Relaxed crystal structures

TiTe (P63/mmc), relaxed in r2SCAN:
{"group": "P6_3/mmc", "cell": {"a": 3.707, "c": 7.175}, "sites": [["Ti", "2a", 0, 0, 0], ["Te", "2c", "1/3", "2/3", 0.25]]}

CsTiTe2 (C2/m), relaxed in r2SCAN:
{"group": "C2/m", "cell": {"a": 7.175, "b": 4.393, "c": 9.092, "beta": 106.35}, "sites": [["Cs", "2a", 0, 0, 0], ["Ti", "2d", 0, 0.5, 0.5], ["Te", "4i", 0.2273, 0, 0.674]]}

CsTiTe2 (R-3m), no spin, relaxed in r2SCAN:
{"group": "R-3m", "cell": {"a": 4.127, "c": 26.654}, "sites": [["Cs", "3a", 0, 0, 0], ["Ti", "3b", 0, 0, 0.5], ["Te", "6c", 0, 0, 0.2255]]}

CsTiTe2 (C2/c), relaxed in r2SCAN:
{"group": "C2/c", "cell": {"a": 8.326, "b": 13.767, "c": 6.483, "beta": 112.82}, "sites": [["Cs", "4e", 0, 0.144, 0.25], ["Ti", "4e", 0, 0.5021, 0.25], ["Te", "8f", 0.1979, 0.3918, 0.103]]}

CsTiO2 (Fd-3m), relaxed in r2SCAN:
{"group": "Fd-3m", "origin": 2, "cell": {"a": 8.724}, "sites": [["Cs", "8b", 0.375, 0.375, 0.375], ["Ti", "8a", 0.125, 0.125, 0.125], ["O", "16c", 0, 0, 0]]}

CsTi2Te3 (Cmcm), relaxed in r2SCAN:
{"group": "Cmcm", "cell": {"a": 10.556, "b": 13.498, "c": 6.384}, "sites": [["Cs", "4c", 0.5, 0.1715, 0.25], ["Ti", "8e", 0.3659, 0.5, 0], ["Te", "4c", 0.5, 0.6317, 0.25], ["Te", "8g", 0.2194, 0.3914, 0.25]]}

Cs2Ti3Te6 (P-31m), relaxed in r2SCAN:
{"group": "P-31m", "cell": {"a": 6.924, "c": 9.267}, "sites": [["Cs", "2d", "1/3", "2/3", 0.5], ["Ti", "1a", 0, 0, 0], ["Ti", "2c", "1/3", "2/3", 0], ["Te", "6k", 0.3313, 0, 0.1754]]}
